Relaxed point defects in TiVC (I-42d)

Each is one defect in a periodic cell, named by the atoms that it adds and removes. Nearby atoms may have rearranged, and its site needn't be the most stable one. Unless it was free, the lattice is the bulk crystal's, which may come from another functional.

One interstitial Cl atom (C24ClTi24V24), relaxed in r2SCAN with the lattice free:
73
Lattice="6.9872 -7.0203 0 6.8704 6.9038 0 -3.4352 -3.4519 9.0526" pbc="T T T"
C 5.142 -5.284 0.739
V 3.849 -1.957 0.723
V 10.759 -1.949 0.736
C 8.736 -1.815 0.739
Ti 7.192 1.615 0.746
V 9.989 1.753 0.736
V 3.042 1.877 0.723
Ti 6.569 5.209 0.746
Ti 7.246 -5.36 0.751
C 1.819 -1.795 0.753
Ti 6.632 -1.74 0.751
C 5.072 1.716 0.753
V 5.19 -6.645 2.248
C 5.185 -1.775 2.248
V 8.688 -0.454 2.248
C 1.705 1.696 2.248
Ti 5.327 -3.871 2.256
Ti 1.631 -3.245 2.259
Ti 8.551 -3.228 2.256
C 12.085 -1.762 2.252
V 1.597 -0.428 2.261
V 5.294 0.349 2.261
C 8.664 1.566 2.252
Ti 5.26 3.166 2.259
Cl 3.445 -0.04 3.452
V 7.333 -5.37 3.771
C 5.319 -5.315 3.774
Ti 3.211 -5.197 3.784
Ti 3.754 -2.22 3.823
C 1.559 -1.854 3.795
Ti 10.667 -1.902 3.784
C 8.559 -1.785 3.774
V 6.545 -1.73 3.771
V -0.412 -1.647 3.764
V 7.303 1.567 3.764
C 5.332 1.775 3.795
Ti 3.136 2.141 3.823
Ti 5.16 -6.727 5.3
C 1.756 -5.175 5.292
C 8.688 -5.2 5.281
V 5.388 -3.944 5.273
V 1.579 -3.157 5.291
V 8.49 -3.155 5.273
C 5.19 -1.899 5.281
C -1.736 -1.808 5.292
Ti 8.718 -0.373 5.3
Ti 1.793 -0.327 5.277
Ti 5.097 0.248 5.277
V 5.312 3.077 5.291
V 3.894 -8.849 6.792
Ti 7.249 -5.395 6.788
Ti 0.313 -5.333 6.809
C 5.143 -5.267 6.79
V 3.113 -5.155 6.792
V 3.839 -1.925 6.795
C 1.816 -1.79 6.786
C 8.735 -1.833 6.79
Ti -0.293 -1.65 6.809
Ti 6.628 -1.704 6.788
C 5.074 1.711 6.786
V 3.052 1.846 6.795
C 5.237 -8.672 8.294
V 1.89 -7.372 8.287
V 5.118 -6.631 8.287
C 1.77 -5.332 8.294
Ti -1.632 -3.77 8.321
Ti 5.296 -3.823 8.294
Ti 8.582 -3.277 8.294
Ti 1.652 -3.213 8.321
C 5.189 -1.713 8.29
V 1.829 -0.399 8.283
V 5.061 0.32 8.283
C 1.702 1.634 8.29
